Relaxed structures: Fm-3m Pd(100) on Fm-3m Cu(100)

8 cells of Pd(100) on 9 of Cu(100), with [010] along [011]; the film is strained by −2.9% and −2.9% in the plane and +4.2% along its normal. The learned potential PET-MAD placed the film on the substrate, for up to three pairs of terminations. DFT then relaxed up to 6 Å on each side of the interface, with the rest of the substrate held and the rest of the film rigid, and the same atoms of each slab alone.

The interface (Cu63Pd48), relaxed in r2SCAN+rVV10:
111
Lattice="7.5718 0 0 0 7.5718 0 0 0 35.84" pbc="T T F"
Cu 0 2.523 6.549
Cu 2.524 2.523 6.549
Cu 5.048 2.523 6.549
Cu 0 5.047 6.549
Cu 2.524 5.047 6.549
Cu 5.048 5.047 6.549
Cu 0 7.57 6.549
Cu 2.524 7.57 6.549
Cu 5.048 7.57 6.549
Cu 1.261 1.261 8.267
Cu 3.785 1.261 8.267
Cu 6.309 1.261 8.267
Cu 1.261 3.784 8.267
Cu 3.785 3.784 8.267
Cu 6.309 3.784 8.267
Cu 1.261 6.308 8.267
Cu 3.785 6.308 8.267
Cu 6.309 6.308 8.267
Cu 0.001 0.001 10.044
Cu 2.525 0.001 10.044
Cu 5.048 0.001 10.044
Cu 0.001 2.525 10.044
Cu 2.525 2.525 10.044
Cu 5.048 2.525 10.044
Cu 0.001 5.049 10.044
Cu 2.525 5.049 10.044
Cu 5.048 5.049 10.044
Cu 1.262 1.262 11.798
Cu 3.786 1.262 11.798
Cu 6.31 1.262 11.798
Cu 1.262 3.786 11.798
Cu 3.786 3.786 11.798
Cu 6.31 3.786 11.798
Cu 1.262 6.31 11.798
Cu 3.786 6.31 11.798
Cu 6.31 6.31 11.798
Cu 0.004 0.003 13.572
Cu 2.528 0.001 13.57
Cu 5.046 0.003 13.575
Cu 2.524 2.524 13.578
Cu 5.045 2.524 13.57
Cu 7.57 2.524 13.569
Cu 0.004 5.046 13.572
Cu 2.527 5.047 13.57
Cu 5.046 5.045 13.575
Cu 1.249 1.248 15.317
Cu 3.798 1.255 15.334
Cu 1.25 3.802 15.319
Cu 3.796 3.794 15.335
Cu 6.319 6.311 15.274
Cu 6.303 1.299 15.357
Cu 6.303 3.75 15.356
Cu 1.307 6.309 15.357
Cu 3.758 6.309 15.355
Cu 2.489 2.522 16.961
Cu 5.087 5.08 17.021
Cu 7.555 5.071 17.018
Cu 5.086 7.541 17.022
Cu 7.558 7.551 17.017
Cu 2.544 0.074 17.187
Cu 0.052 2.526 17.165
Cu 4.95 2.526 17.222
Cu 2.543 4.973 17.194
Pd 6.391 6.322 19.018
Pd 0.763 0.708 19.202
Pd 4.454 0.677 19.246
Pd 0.761 4.368 19.209
Pd 2.636 2.541 19.34
Pd 6.37 2.538 19.298
Pd 4.455 4.398 19.251
Pd 2.601 6.321 19.295
Pd 6.398 0.619 21.235
Pd 6.398 4.456 21.239
Pd 0.687 6.324 21.224
Pd 4.523 6.324 21.249
Pd 2.6 0.632 21.326
Pd 0.702 2.537 21.316
Pd 4.513 2.537 21.342
Pd 2.6 4.444 21.33
Pd 0.7 0.633 23.325
Pd 4.512 0.63 23.328
Pd 2.603 2.537 23.338
Pd 6.395 2.537 23.326
Pd 0.7 4.443 23.325
Pd 4.512 4.445 23.328
Pd 2.602 6.324 23.326
Pd 6.396 6.324 23.31
Pd 2.606 0.644 25.364
Pd 6.392 0.644 25.364
Pd 0.713 2.537 25.364
Pd 4.499 2.537 25.364
Pd 2.606 4.43 25.364
Pd 6.392 4.43 25.364
Pd 0.713 6.323 25.364
Pd 4.499 6.323 25.364
Pd 0.708 0.638 27.383
Pd 4.494 0.638 27.383
Pd 2.601 2.531 27.383
Pd 6.387 2.531 27.383
Pd 0.708 4.424 27.383
Pd 4.494 4.424 27.383
Pd 2.601 6.317 27.383
Pd 6.387 6.317 27.383
Pd 2.6 0.639 29.394
Pd 6.386 0.639 29.394
Pd 0.707 2.532 29.394
Pd 4.493 2.532 29.394
Pd 2.6 4.425 29.394
Pd 6.386 4.425 29.394
Pd 0.707 6.317 29.394
Pd 4.493 6.317 29.394

The strained slab of Fm-3m Pd(100) alone (Pd48), relaxed in r2SCAN+rVV10:
48
Lattice="7.5718 0 0 0 7.5718 0 0 0 24" pbc="T T F"
Pd 0.714 0.645 6.899
Pd 4.504 0.65 6.899
Pd 2.606 2.538 6.899
Pd 6.397 2.542 6.9
Pd 0.717 4.436 6.899
Pd 4.5 4.43 6.9
Pd 2.611 6.328 6.899
Pd 6.392 6.324 6.899
Pd 2.608 0.647 8.924
Pd 6.395 0.647 8.925
Pd 0.716 2.54 8.924
Pd 4.501 2.54 8.925
Pd 2.609 4.433 8.924
Pd 6.395 4.433 8.925
Pd 0.716 6.326 8.924
Pd 4.502 6.326 8.924
Pd 0.716 0.647 10.971
Pd 4.502 0.647 10.97
Pd 2.608 2.54 10.97
Pd 6.395 2.54 10.971
Pd 0.716 4.433 10.97
Pd 4.501 4.433 10.97
Pd 2.609 6.326 10.97
Pd 6.394 6.326 10.97
Pd 2.608 0.647 13.004
Pd 6.394 0.647 13.004
Pd 0.715 2.54 13.004
Pd 4.501 2.54 13.004
Pd 2.608 4.433 13.004
Pd 6.394 4.433 13.004
Pd 0.715 6.325 13.004
Pd 4.501 6.325 13.004
Pd 0.711 0.641 15.023
Pd 4.497 0.641 15.023
Pd 2.604 2.534 15.023
Pd 6.39 2.534 15.023
Pd 0.711 4.427 15.023
Pd 4.497 4.427 15.023
Pd 2.604 6.32 15.023
Pd 6.39 6.32 15.023
Pd 2.603 0.641 17.034
Pd 6.389 0.641 17.034
Pd 0.71 2.534 17.034
Pd 4.496 2.534 17.034
Pd 2.603 4.427 17.034
Pd 6.389 4.427 17.034
Pd 0.71 6.32 17.034
Pd 4.496 6.32 17.034
